Relaxed surfaces of Cs2Ir5O10 (Amm2)

Miller indices refer to the conventional cell with roughly a = 13.7 Å, b = 15.8 Å, c = 5.5 Å. A slab's termination, or an adsorbate's site, needn't be the most stable one. Unless it was free, the lattice is the bulk crystal's, which may come from another functional.

A (100) slab (8 Cs, 20 Ir and 40 O atoms), relaxed in r2SCAN:
68
Lattice="8.3412 0 0 -3.5991 10.3504 0 0 0 30.071" pbc="T T F"
Cs -3.587 10.318 8.471
O -0.595 1.714 10.728
O -1.777 10.004 10.749
O 4.77 0.671 10.826
O 2.386 2.745 10.818
O 5.335 3.786 10.779
O 0.005 4.83 10.784
O 2.955 5.849 10.818
O 5.944 6.89 10.76
O 0.593 7.925 10.83
O 3.532 8.949 10.752
Ir 7.142 3.443 11.616
Ir -2.992 8.609 11.639
Ir 6.558 0.333 11.679
Ir 1.196 1.371 11.675
Ir 4.174 2.404 11.68
Ir 1.775 4.468 11.679
Ir 4.752 5.51 11.652
Ir -0.609 6.543 11.656
Ir 2.372 7.57 11.689
Ir -0.014 9.643 11.69
O 2.982 1.005 12.633
O 5.988 2.081 12.604
O 0.552 3.09 12.604
O 3.579 4.116 12.63
O 6.539 5.167 12.557
O 1.177 6.175 12.633
O 4.183 7.248 12.607
O -1.234 8.265 12.607
O 1.787 9.284 12.636
O -3.592 10.341 12.56
Cs 5.205 0.622 15.033
Cs 2.076 2.434 15.033
Cs -1.334 3.844 15.03
Cs 3.405 5.797 15.038
Cs 0.276 7.61 15.038
Cs -3.134 9.019 15.041
O 2.977 1 17.438
O 3.586 4.109 17.435
O 1.183 6.18 17.438
O 1.78 9.292 17.441
O 5.983 2.072 17.463
O 0.566 3.09 17.464
O -1.792 5.166 17.511
O 4.189 7.257 17.467
O -1.247 8.266 17.467
O 4.739 10.342 17.514
Ir 6.552 0.335 18.419
Ir 1.19 1.368 18.415
Ir 4.172 2.394 18.382
Ir -1.192 3.434 18.432
Ir 1.786 4.468 18.381
Ir 4.759 5.508 18.392
Ir -0.604 6.546 18.396
Ir 2.375 7.579 18.391
Ir -0.024 9.643 18.392
Ir 5.342 8.618 18.455
O 2.393 2.75 19.241
O 2.971 5.846 19.245
O 4.755 0.674 19.253
O 7.743 1.715 19.311
O 5.331 3.774 19.319
O 0.023 4.829 19.322
O -2.395 6.889 19.343
O 0.587 7.92 19.253
O 3.536 8.961 19.292
O -1.794 10.006 19.287
Cs -1.787 5.143 21.6

A (251) slab (20 Cs, 50 Ir and 100 O atoms, net moment 23.6 μB), relaxed in r2SCAN with the first 57 atoms held:
170
Lattice="15.8019 0 0 -6.3028 14.7408 0 0 0 28.9431" pbc="T T F"
Cs 4.724 1.007 12.397
O 3.16 3.734 12.476
O 6.326 3.721 12.488
O 9.498 3.723 12.503
O -0.004 3.802 12.521
O 12.642 3.799 12.528
Cs 8.252 8.117 13.05
O 1.589 12.62 13.107
O 4.746 12.623 13.1
O -4.726 12.704 13.132
O -1.555 12.693 13.141
O 7.909 12.704 13.114
O -3.158 10.646 13.264
O -0.009 10.61 13.286
O 3.154 10.609 13.29
O 6.349 10.63 13.306
O 9.496 10.657 13.293
Cs 12.256 7.793 13.861
O -1.596 5.132 14.046
O 1.599 5.106 14.043
O 4.746 5.095 14.015
O 7.894 5.123 14.001
O 11.043 5.134 14.042
Ir -0.004 3.893 14.523
Ir 3.161 3.868 14.507
Ir 6.314 3.895 14.518
Ir 9.472 3.906 14.521
Ir 12.638 3.902 14.53
Cs 0.012 7.538 14.502
Ir -4.738 11.18 14.485
Ir -1.58 11.171 14.479
Ir 1.586 11.167 14.488
Ir 4.746 11.179 14.489
Ir 7.91 11.208 14.495
Cs 9.474 14.735 14.934
O 1.577 2.709 15.025
O 4.748 2.71 15.04
O 14.212 2.721 15.013
O 7.892 2.787 15.065
O 11.048 2.789 15.058
Cs 3.503 7.105 15.587
O -3.16 11.608 15.644
O -0.004 11.611 15.637
O 3.16 11.691 15.651
O 6.326 11.692 15.669
O 9.498 11.68 15.679
O -1.596 9.596 15.827
O 1.599 9.617 15.843
O 4.746 9.645 15.83
O 7.894 9.634 15.802
O 11.043 9.598 15.823
Cs 7.507 6.781 16.398
O 3.145 4.11 16.539
O -0.003 4.082 16.552
O 6.294 4.121 16.579
O 9.457 4.12 16.583
O 12.652 4.093 16.58
Cs 3.044 9.664 7.982
Cs 7.987 9.909 8.13
O 3.165 12.638 8.259
O 6.35 12.642 8.287
O -3.157 12.727 8.28
O 0.004 12.696 8.278
O 9.496 12.692 8.306
Cs -3.338 9.707 8.73
O -1.583 7.053 8.932
O 1.57 7.094 8.933
O 7.915 7.085 8.926
O 11.058 7.05 8.905
O 4.739 7.155 8.956
Ir 1.584 13.022 9.345
Ir 4.753 12.986 9.341
Ir -4.73 13.078 9.379
Ir -1.568 13.051 9.351
Ir 7.916 13.078 9.385
Ir -0.003 6.012 9.475
Ir 9.485 6.046 9.478
Ir 12.638 6.036 9.492
Ir 3.158 6.095 9.518
Ir 6.324 6.097 9.505
O 7.89 4.87 9.935
O -1.585 4.835 9.964
O 11.059 4.837 9.952
O 1.598 4.863 9.96
O 4.743 4.907 9.954
O 0.02 13.64 10.525
O 3.178 13.611 10.507
O 6.299 13.635 10.528
O 9.497 13.649 10.541
O -3.137 13.669 10.534
O 1.591 11.607 10.747
Cs 0.028 9.064 10.755
O -1.584 11.64 10.765
O 4.75 11.586 10.752
O 7.921 11.635 10.76
O -4.723 11.653 10.774
O 0.007 6.134 11.477
O 3.154 6.132 11.514
O 6.344 6.118 11.504
O 9.481 6.093 11.467
O 12.639 6.14 11.472
Cs 4.666 8.714 11.66
Ir 3.166 12.141 11.935
Ir 6.335 12.158 11.94
Ir 9.495 12.19 11.95
Ir -1.58 4.939 11.993
Ir 1.586 4.918 11.99
Ir 4.744 4.913 11.984
Ir 7.904 4.876 11.968
Ir 11.059 4.924 11.987
Ir -3.149 12.197 11.956
Ir 0.009 12.177 11.951
Cs 11.022 1.042 12.2
Ir -3.169 10.095 17.008
Ir -0.004 10.11 17.011
Ir 3.16 10.147 17.023
Ir 6.324 10.122 17.009
Ir 9.476 10.115 17.008
Ir 1.571 2.907 17.062
Ir 4.729 2.935 17.078
Ir 7.888 2.935 17.083
Ir 11.048 2.927 17.08
Ir 14.212 2.876 17.05
Cs 11.121 6.479 17.111
O 12.605 1.727 17.533
O 0.001 1.709 17.555
O 3.161 1.75 17.59
O 6.304 1.766 17.593
O 9.474 1.767 17.564
Cs 4.68 13.628 17.559
Cs -1.539 13.652 17.602
O -1.589 10.618 18.168
O 1.568 10.602 18.184
O 4.75 10.577 18.203
O 7.898 10.568 18.178
O 11.055 10.572 18.177
O 6.304 8.548 18.345
O 3.138 8.568 18.336
O -3.13 8.584 18.398
O -0.023 8.599 18.382
O 9.466 8.562 18.356
Cs -1.126 5.854 18.65
O 14.199 3.005 19.101
O 1.522 3.077 19.112
O 4.732 3.149 19.135
O 7.918 3.086 19.13
O 11.071 3.051 19.129
Cs 2.858 5.603 19.215
Ir 12.655 1.732 19.56
Ir -0.003 1.767 19.567
Ir 6.301 1.85 19.603
Ir 9.458 1.79 19.593
Ir 3.139 1.855 19.597
Ir 1.57 9.143 19.593
Ir 4.73 9.081 19.585
Ir 7.893 9.104 19.587
Ir 11.051 9.139 19.597
Ir -1.588 9.215 19.621
Cs 6.664 5.497 19.914
O 14.222 0.807 20.143
O 11.044 0.813 20.161
O 1.582 0.876 20.166
O 4.721 0.899 20.168
O 7.876 0.883 20.176
O 3.155 9.313 20.663
O 6.311 9.275 20.668
O 9.466 9.339 20.664
O -3.175 9.426 20.68
O 0.002 9.43 20.677
Cs 11.235 3.815 21.861

A (100) slab (8 Cs, 20 Ir and 40 O atoms, net moment 3.2 μB), relaxed in r2SCAN:
68
Lattice="5.4791 0 0 0 15.7569 0 0 0 30.071" pbc="T T F"
Cs 1.921 0 8.418
Cs 0.928 4.84 8.524
Cs 0.928 10.917 8.524
O 0.016 0 10.589
O 2.749 1.568 10.614
O 0.006 3.139 10.597
O 2.776 4.733 10.62
O 5.476 6.33 10.63
O 2.75 7.878 10.637
O 5.476 9.427 10.63
O 2.776 11.024 10.62
O 0.006 12.617 10.597
O 2.749 14.189 10.614
Ir 4.58 1.571 11.537
Ir 4.58 14.186 11.537
Ir 1.826 0 11.591
Ir 1.838 3.142 11.552
Ir 4.578 4.73 11.559
Ir 1.839 6.318 11.559
Ir 4.564 7.878 11.558
Ir 1.839 9.439 11.559
Ir 4.578 11.027 11.559
Ir 1.838 12.615 11.552
O 3.667 0 12.448
O 3.673 3.138 12.399
O 0.929 4.726 12.383
O 0.929 11.031 12.383
O 3.673 12.619 12.399
O 0.905 1.589 12.472
O 3.663 6.3 12.468
O 0.898 7.878 12.481
O 3.663 9.457 12.468
O 0.905 14.168 12.472
Cs 0.016 0 15.034
Cs 2.756 7.878 15.037
O 3.638 0 17.59
O 0.923 1.578 17.603
O 3.645 6.289 17.599
O 0.927 7.878 17.623
O 3.645 9.468 17.599
O 0.923 14.178 17.603
O 3.669 3.152 17.688
O 0.933 4.74 17.672
O 0.933 11.017 17.672
O 3.669 12.605 17.688
Ir 1.824 0 18.513
Ir 4.578 1.561 18.512
Ir 1.839 3.149 18.512
Ir 4.578 4.736 18.519
Ir 1.841 6.308 18.534
Ir 4.566 7.878 18.48
Ir 1.841 9.449 18.534
Ir 4.578 11.021 18.519
Ir 1.839 12.608 18.512
Ir 4.578 14.196 18.512
O 0.011 0 19.434
O 2.736 1.548 19.441
O 2.736 14.208 19.441
O 0.036 3.146 19.451
O 2.745 4.739 19.474
O 0.009 6.31 19.457
O 2.756 7.878 19.482
O 0.009 9.447 19.457
O 2.745 11.018 19.474
O 0.036 12.611 19.451
Cs 3.667 3.039 21.547
Cs 3.667 12.718 21.547
Cs 4.661 7.878 21.653

A (151) slab (16 Cs, 40 Ir and 80 O atoms, net moment 18.3 μB), relaxed in r2SCAN with the first 56 atoms held:
136
Lattice="14.7466 0 0 -5.0895 14.9599 0 0 0 26.8962" pbc="T T F"
O 6.135 0.406 11.499
O 5.098 3.378 11.517
O 4.1 6.363 11.543
O 3.095 9.396 11.541
O 2.077 12.391 11.537
Cs 5.931 8.663 11.552
O 12.033 4.069 11.945
O 11.009 7.065 11.927
O 9.913 10.034 11.928
O 8.895 13.022 11.935
O 13.045 1.063 11.956
Ir 4.573 1.543 12.23
Ir 3.53 4.52 12.224
Ir 2.537 7.524 12.235
Ir 1.529 10.519 12.24
Ir 0.511 13.517 12.231
O 10.645 1.94 12.449
O 9.646 4.926 12.476
O 8.609 7.897 12.493
O 7.558 10.914 12.481
O 6.54 13.909 12.477
Cs 6.839 5.284 12.698
O 2.03 5.682 12.944
O 1.019 8.684 12.93
O 3.055 2.682 12.959
O 0.072 11.703 12.962
O -0.946 14.691 12.969
Cs -1.029 6.334 13.348
Ir 11.85 0.683 13.548
Cs 7.967 1.439 13.554
Ir 10.843 3.677 13.552
Ir 9.855 6.671 13.557
Ir 8.807 9.658 13.557
Ir 7.779 12.645 13.557
O 5.131 1.755 14.216
O 4.1 4.731 14.178
O 3.062 7.703 14.196
O 2.064 10.687 14.222
Cs 3.895 12.987 14.231
O 1.06 13.721 14.22
O 11.949 2.386 14.614
O 11.009 5.388 14.635
O 9.997 8.393 14.624
O 8.974 11.39 14.606
O 7.877 14.358 14.607
Ir 3.565 2.882 14.91
Ir 2.537 5.868 14.909
Ir 1.494 8.844 14.903
Ir 0.501 11.849 14.914
Ir -0.507 14.844 14.919
O 8.609 6.265 15.128
O 10.611 0.279 15.16
O 9.593 3.273 15.156
O 7.61 9.25 15.154
O 6.573 12.221 15.172
Cs 4.803 9.608 15.377
O 9.356 14.588 7.591
O 9.127 11.508 7.732
Cs 6.148 10.334 7.829
O 11.717 6.146 8.013
Cs 7.9 5.202 8.091
Cs 9.094 1.395 8.327
O -3.06 9.54 8.393
Ir 12.064 4.468 8.661
Ir 10.96 7.779 8.668
Ir 13.331 0.635 8.75
Ir 9.987 10.208 8.784
Ir 8.876 13.171 8.825
O 6.143 2.075 8.861
O 5.118 5.069 8.871
O 4.157 8.086 8.903
O 3.077 11.057 8.863
O 2.04 14.029 8.863
O 12.884 2.675 9.093
Ir 5.748 0.272 9.572
Ir 4.75 3.269 9.57
Ir 3.749 6.276 9.588
Ir 2.731 9.268 9.596
Ir 1.643 12.229 9.572
O 10.669 3.595 9.766
O 9.71 6.556 9.757
O 11.539 0.615 9.883
O 8.471 9.573 9.87
O 7.406 12.44 9.917
O 4.167 1.41 10.217
O 3.162 4.401 10.206
O 2.198 7.41 10.231
O 1.163 10.383 10.246
O 0.115 13.387 10.236
Cs 4.638 13.191 10.388
Ir 9.808 8.303 10.83
Cs 1.126 1.909 10.866
Ir 11.854 2.338 10.864
Ir 10.845 5.289 10.857
Ir 8.764 11.309 10.854
Ir 7.731 14.311 10.875
O 3.074 1.049 15.605
O 2.065 4.03 15.605
O 1.008 7.004 15.614
O -0.004 10.01 15.601
O -1.009 13.015 15.606
Cs -2.993 10.668 15.741
Ir 10.817 2.03 16.269
Ir 9.818 5.005 16.257
Ir 8.829 7.989 16.272
Ir 7.836 10.997 16.287
Ir 6.742 13.978 16.268
Cs 5.83 5.493 16.618
O 5.063 0.048 16.895
O 4.046 3.047 16.9
O 2.988 6.041 16.894
O 2.006 9.026 16.883
O 0.996 12.007 16.891
O 12.186 0.802 17.033
O 11.194 3.777 16.995
O 10.192 6.796 16.967
O 9.227 9.805 16.997
O 8.166 12.827 17.012
O 9.464 1.462 17.259
O 8.485 4.487 17.334
O 7.457 7.674 17.348
O 5.339 13.475 17.25
O 6.506 10.618 17.43
Ir 3.46 1.178 17.562
Ir 2.415 4.174 17.57
Ir 1.402 7.155 17.577
Ir 0.4 10.137 17.576
Ir -0.6 13.141 17.572
Cs 0.056 0.173 18.067
Cs 6.942 2.025 18.271
O 2.153 2.405 18.312
O 1.142 5.4 18.317
O 0.141 8.391 18.328
O -0.882 11.379 18.31
O -1.913 14.367 18.306
Cs 3.796 11.524 18.606

A (120) slab (16 Cs, 40 Ir and 80 O atoms, net moment 3.7 μB), relaxed in r2SCAN with the first 54 atoms held:
136
Lattice="5.4791 0 0 0 31.5919 0 0 0 30.0371" pbc="T T F"
O 0.003 11.195 12.464
O 2.743 26.991 12.464
Ir 1.84 4.585 12.595
Cs 1.143 8.489 12.632
Ir 4.58 20.381 12.595
Cs 3.882 24.285 12.632
O 0.921 13.582 12.878
O 3.66 29.378 12.878
O 3.669 3.863 13.021
O 0.929 19.659 13.021
Ir 4.572 12.815 13.32
Ir 1.833 28.611 13.32
O 2.769 6.209 13.488
O 0.03 22.005 13.488
O 2.743 11.986 13.797
O 0.004 27.782 13.797
Ir 4.58 5.376 13.971
Ir 1.84 21.172 13.971
O 3.657 14.37 14.263
O 0.918 30.166 14.263
O 0.929 4.645 14.38
O 3.669 20.441 14.38
Ir 1.839 13.574 14.697
Ir 4.579 29.37 14.697
O 0.003 6.985 14.887
O 2.743 22.781 14.887
Cs 4.178 9.863 15.019
Cs 1.438 25.659 15.019
O 0.003 12.741 15.151
O 2.743 28.537 15.151
Ir 1.839 6.151 15.34
Ir 4.579 21.947 15.34
O 0.929 15.08 15.657
O 3.669 30.876 15.657
O 3.657 5.355 15.775
O 0.918 21.151 15.775
Ir 4.58 14.349 16.066
Ir 1.84 30.145 16.066
O 2.743 7.739 16.24
O 0.004 23.535 16.24
O 2.769 13.516 16.549
O 0.03 29.312 16.549
Ir 4.572 6.91 16.717
Ir 1.833 22.706 16.717
O 0.929 0.066 17.016
O 3.669 15.862 17.016
O 0.921 6.143 17.159
O 3.66 21.939 17.159
Cs 1.143 11.236 17.405
Ir 1.84 15.14 17.442
Cs 3.882 27.032 17.405
Ir 4.58 30.936 17.442
O 0.003 8.531 17.573
O 2.743 24.327 17.573
Cs 1.628 5.614 7.56
O 4.599 24.551 8.308
O 1.919 8.596 8.42
O 3.165 17.598 8.939
Cs 1.793 22.8 8.865
O 0.393 1.722 8.957
O 3.429 11.149 9.018
O 0.681 27.01 9.03
Ir 4.641 25.947 9.342
Ir 4.138 2.437 9.377
O 0.076 4.183 9.427
Ir 1.905 10.096 9.36
Ir 1.446 18.281 9.403
O 2.849 20.006 9.471
O 2.798 1.261 9.826
Ir 1.676 2.914 9.792
O 0.083 17.119 9.753
Ir 4.44 18.79 9.772
O 0.077 9.548 10.074
O 2.796 25.367 10.055
Cs 3.991 7.21 10.165
O 0.92 11.817 10.164
O 3.645 27.646 10.17
Ir 4.576 11.101 10.621
Ir 1.831 26.904 10.622
O 2.676 4.584 10.732
O 5.446 20.396 10.776
Ir 4.556 3.94 11.214
O 2.735 10.349 11.19
Ir 1.822 19.751 11.231
O 5.46 26.164 11.183
O 3.652 12.69 11.505
Cs 3.033 15.707 11.531
O 0.905 28.489 11.514
Cs 0.217 31.506 11.574
O 0.858 3.099 11.673
O 3.627 18.888 11.653
Ir 1.817 11.979 11.981
Ir 4.552 27.782 11.98
O 0.055 5.484 12.167
O 2.803 21.276 12.168
O 0.063 14.246 17.869
O 2.795 30.038 17.87
Ir 1.812 7.739 18.057
Ir 4.557 23.543 18.056
O 3.597 0.83 18.365
O 0.887 16.633 18.384
Cs 2.956 4.015 18.464
O 3.645 7.032 18.523
Cs 0.293 19.814 18.506
O 0.913 22.832 18.533
Ir 4.562 15.771 18.807
O 5.474 25.172 18.847
Ir 1.816 31.581 18.824
O 2.721 9.357 18.854
O 2.706 15.125 19.261
O 5.416 30.938 19.305
Ir 4.57 8.617 19.415
Ir 1.836 24.421 19.416
O 0.905 7.876 19.868
O 3.659 23.704 19.873
Cs 1.251 28.312 19.872
O 0.056 10.154 19.982
O 2.817 25.973 19.963
Ir 4.415 1.015 20.245
O 0.059 2.669 20.211
Ir 1.7 16.731 20.266
O 2.822 18.403 20.285
O 0.109 15.516 20.566
Ir 4.186 17.24 20.634
O 2.816 31.338 20.61
Ir 1.398 1.492 20.66
Ir 1.901 9.574 20.695
Ir 4.645 25.425 20.677
O 3.421 8.511 21.007
O 0.689 24.372 21.019
O 3.133 2.207 21.081
O 0.425 17.924 21.099
Cs 4.532 12.722 21.172
O 4.659 26.926 21.617
O 1.86 10.97 21.729
Cs 4.368 29.907 22.477

A (102) slab (16 Cs, 40 Ir and 80 O atoms, net moment 16.1 μB), relaxed in r2SCAN with the first 48 atoms held:
136
Lattice="15.7569 0 0 -7.8784 13.9624 0 0 0 26.8455" pbc="T T F"
Cs 5.125 6.937 11.937
Cs 10.632 6.937 11.937
Ir 0 10.412 11.946
Ir -3.146 10.374 11.961
Ir 3.146 10.374 11.961
Ir 6.306 10.385 11.958
Ir 9.451 10.385 11.958
Cs 0 0.006 12.189
Cs 0 6.995 12.227
O 1.593 2.692 12.557
O 7.878 2.685 12.562
O 14.164 2.692 12.557
O 4.723 2.773 12.553
O 11.034 2.773 12.553
O -1.55 9.632 13.03
O 1.55 9.632 13.03
O 7.878 9.653 13.026
O -4.73 9.612 13.061
O 4.73 9.612 13.061
Ir 0 3.732 13.282
Ir 3.146 3.773 13.282
Ir 6.306 3.762 13.283
Ir 9.451 3.762 13.283
Ir 12.611 3.773 13.282
O -6.286 11.63 13.563
O -3.155 11.554 13.59
O 0 11.638 13.564
O 3.155 11.554 13.59
O 6.286 11.63 13.563
O 7.878 4.849 13.987
O -1.55 4.869 13.983
O 1.55 4.869 13.983
O 4.73 4.899 14.004
O 11.027 4.899 14.004
Cs -2.753 7.474 14.624
Cs 2.753 7.474 14.624
Ir -4.733 10.911 14.647
Ir -1.573 10.922 14.644
Ir 1.573 10.922 14.644
Ir 4.733 10.911 14.647
Ir 7.878 10.95 14.632
Cs 7.878 0.543 14.875
Cs 7.878 7.532 14.913
O 0 3.223 15.248
O 6.286 3.23 15.244
O 9.471 3.23 15.244
O 3.155 3.31 15.239
O 12.602 3.31 15.239
O -3.16 10.385 8.225
O 3.16 10.385 8.225
O 6.296 10.445 8.23
O 9.461 10.445 8.23
O 0 10.457 8.237
Cs -2.952 6.508 8.325
Cs 2.952 6.508 8.325
Cs 7.878 6.529 8.839
O 7.878 3.835 8.934
O -1.503 4.249 9.098
O 1.503 4.249 9.098
O 4.748 4.343 9.155
O 11.009 4.343 9.155
Ir -4.732 9.946 9.235
Ir 4.732 9.946 9.235
Ir -1.579 9.963 9.237
Ir 1.579 9.963 9.237
Ir 7.878 10.03 9.226
Cs 0 13.577 9.643
O 0 2.109 10.181
O 3.153 2.149 10.203
O 6.229 2.053 10.246
O 9.527 2.053 10.246
O 12.604 2.149 10.203
O -3.146 9.126 10.324
O 3.146 9.126 10.324
O 0 9.182 10.307
O 6.34 9.155 10.306
O 9.417 9.155 10.306
Ir 7.878 3.149 10.586
Ir -1.583 3.246 10.554
Ir 1.583 3.246 10.554
Ir 4.731 3.254 10.56
Ir 11.026 3.254 10.56
O -4.723 11.058 10.92
O -1.59 11.109 10.902
O 1.59 11.109 10.902
O 4.723 11.058 10.92
O 7.878 11.118 10.92
O 6.357 4.314 11.314
O 9.4 4.314 11.314
O 3.144 4.362 11.349
O 12.613 4.362 11.349
O 0 4.286 11.364
O 6.317 10.145 15.679
O 9.44 10.145 15.679
O -3.154 10.158 15.716
O 0 10.17 15.714
O 3.154 10.158 15.716
Ir 7.878 4.227 16.029
Ir -1.593 4.31 15.998
Ir 1.593 4.31 15.998
Ir 4.732 4.358 15.986
Ir 11.025 4.358 15.986
O -1.598 12.104 16.317
O 1.598 12.104 16.317
O -4.745 12.037 16.356
O 4.745 12.037 16.356
O 7.878 12.051 16.357
O 0 5.511 16.461
O 6.38 5.408 16.645
O 9.377 5.408 16.645
O 3.107 5.421 16.724
O 12.65 5.421 16.724
Cs 0 0.931 16.99
Ir 0 11.309 17.344
Ir -6.301 11.191 17.375
Ir 6.301 11.191 17.375
Ir -3.148 11.259 17.361
Ir 3.148 11.259 17.361
Ir 0 4.596 18.148
Ir 3.316 4.18 18.219
Ir 6.225 4.207 18.183
Ir 9.532 4.207 18.183
Ir 12.441 4.18 18.219
O 7.878 10.547 18.343
O -1.569 10.701 18.349
O 1.569 10.701 18.349
O -4.714 10.654 18.366
O 4.714 10.654 18.366
Cs 5.393 7.774 18.51
Cs 10.364 7.774 18.51
Cs 0 8.173 18.802
O 7.878 4.946 18.913
O 4.823 3.348 19.055
O 10.934 3.348 19.055
O -1.625 4.581 19.109
O 1.625 4.581 19.109

A (101) slab (20 Cs, 50 Ir and 100 O atoms, net moment 23.7 μB), relaxed in r2SCAN with the first 58 atoms held:
170
Lattice="14.7466 0 0 0 15.7569 0 0 0 28.9718" pbc="T T F"
O 10.664 0 12.387
O 10.611 3.149 12.394
O 10.645 6.329 12.379
O 10.645 9.428 12.379
O 10.611 12.608 12.394
Cs 7.967 5.125 12.534
Cs 7.967 10.632 12.534
Cs 7.857 0 12.808
O 5.117 1.55 13.117
O 5.098 7.878 13.11
O 5.117 14.207 13.117
O 5.131 4.73 13.151
O 5.131 11.027 13.151
O 3.047 0 13.277
O 3.125 3.155 13.317
O 3.055 6.286 13.277
O 3.055 9.471 13.277
O 3.125 12.602 13.317
O 12.027 1.593 13.917
O 11.949 4.723 13.898
O 12.033 7.878 13.922
O 11.949 11.034 13.898
O 12.027 14.164 13.917
Cs 14.736 0 14.044
Ir 10.873 0 14.44
Ir 10.832 3.146 14.432
Ir 10.843 6.306 14.435
Ir 10.843 9.451 14.435
Ir 10.832 12.611 14.432
Ir 3.555 1.573 14.469
Ir 3.565 4.733 14.474
Ir 3.53 7.878 14.453
Ir 3.565 11.024 14.474
Ir 3.555 14.184 14.469
O 9.627 1.55 14.922
O 9.593 4.73 14.937
O 9.646 7.878 14.93
O 9.593 11.027 14.937
O 9.627 14.207 14.922
Cs 6.949 2.753 15.077
Cs 6.949 13.003 15.077
Cs 6.839 7.878 15.352
O 4.08 0 15.653
O 4.113 3.149 15.695
O 4.1 6.329 15.661
O 4.1 9.428 15.661
O 4.113 12.608 15.695
O 2.037 1.593 15.82
O 2.03 7.878 15.82
O 2.037 14.164 15.82
O 2.107 4.723 15.861
O 2.107 11.034 15.861
O 10.931 3.155 16.441
O 10.931 12.602 16.441
O 11.015 0 16.466
O 11.009 6.286 16.46
O 11.009 9.471 16.46
Cs 13.718 7.878 16.587
O 5.267 0 8.281
O 5.351 3.161 8.282
O 5.276 6.296 8.273
O 5.276 9.461 8.273
O 5.351 12.596 8.282
O 13.929 4.724 8.831
O 13.936 7.878 8.837
O 13.929 11.033 8.831
O 13.988 1.579 8.874
O 13.988 14.178 8.874
Cs 1.982 0 9.075
Ir 5.481 7.878 9.329
Ir 12.994 0 9.42
Ir 5.566 1.581 9.357
Cs 9.229 2.901 9.416
Ir 13 3.155 9.411
Ir 5.59 4.732 9.356
Ir 12.973 6.297 9.391
Ir 12.973 9.46 9.391
Ir 5.59 11.025 9.356
Ir 13 12.602 9.411
Cs 9.229 12.856 9.416
Ir 5.566 14.176 9.357
Cs 8.961 7.878 9.683
O 11.73 1.567 9.837
O 11.695 4.72 9.834
O 11.733 7.878 9.848
O 11.695 11.036 9.834
O 11.73 14.19 9.837
O 6.107 0 10.56
O 6.182 3.147 10.591
O 6.139 6.348 10.56
O 6.139 9.409 10.56
O 6.182 12.61 10.591
O 4.107 1.6 10.758
O 4.155 4.721 10.781
O 4.087 7.878 10.782
O 4.155 11.036 10.781
O 4.107 14.157 10.758
O 13.025 0 11.411
O 13 3.152 11.412
O 13.025 6.288 11.397
O 13.025 9.469 11.397
O 13 12.605 11.412
Cs 1.054 7.878 11.468
Ir 4.573 0 11.923
Ir 11.831 1.581 11.889
Ir 4.63 3.152 11.948
Ir 11.821 4.725 11.883
Ir 4.609 6.3 11.942
Ir 11.859 7.878 11.894
Ir 4.609 9.457 11.942
Ir 11.821 11.032 11.883
Ir 4.63 12.605 11.948
Ir 11.831 14.176 11.889
Ir 2.532 0 17.002
Ir 9.81 1.574 16.979
Ir 2.552 3.148 17.018
Ir 9.805 4.731 16.975
Ir 2.555 6.308 17.016
Ir 9.844 7.878 16.983
Ir 2.555 9.449 17.016
Ir 9.805 11.026 16.975
Ir 2.552 12.609 17.018
Ir 9.81 14.182 16.979
O 8.617 0 17.505
O 8.575 3.145 17.487
O 8.598 6.324 17.472
O 8.598 9.433 17.472
O 8.575 12.612 17.487
Cs 5.865 5.025 17.703
Cs 5.865 10.732 17.703
Cs 5.695 0 18.115
O 3.119 1.576 18.188
O 3.101 4.723 18.217
O 3.12 7.878 18.212
O 3.101 11.034 18.217
O 3.119 14.181 18.188
O 1.094 6.286 18.45
O 1.094 9.471 18.45
O 1.115 0 18.48
O 1.13 3.141 18.49
O 1.13 12.615 18.49
Cs 12.759 0 18.805
O 9.916 1.596 19.023
O 9.826 4.733 19.012
O 9.846 7.878 19.015
O 9.826 11.024 19.012
O 9.916 14.161 19.023
Ir 8.72 0 19.509
Ir 8.647 3.153 19.474
Ir 8.64 6.308 19.478
Ir 8.64 9.449 19.478
Ir 8.647 12.604 19.474
Ir 1.755 1.576 19.647
Ir 1.718 4.727 19.629
Ir 1.697 7.878 19.604
Ir 1.718 11.03 19.629
Ir 1.755 14.181 19.647
O 7.597 7.878 20.033
O 7.644 1.564 20.06
O 7.602 4.726 20.083
O 7.602 11.031 20.083
O 7.644 14.193 20.06
O 2.132 0 20.723
O 2.119 3.155 20.73
O 2.114 6.308 20.696
O 2.114 9.448 20.696
O 2.119 12.602 20.73
Cs 5.072 2.907 21.014
Cs 5.072 12.85 21.014
Cs 4.772 7.878 21.053
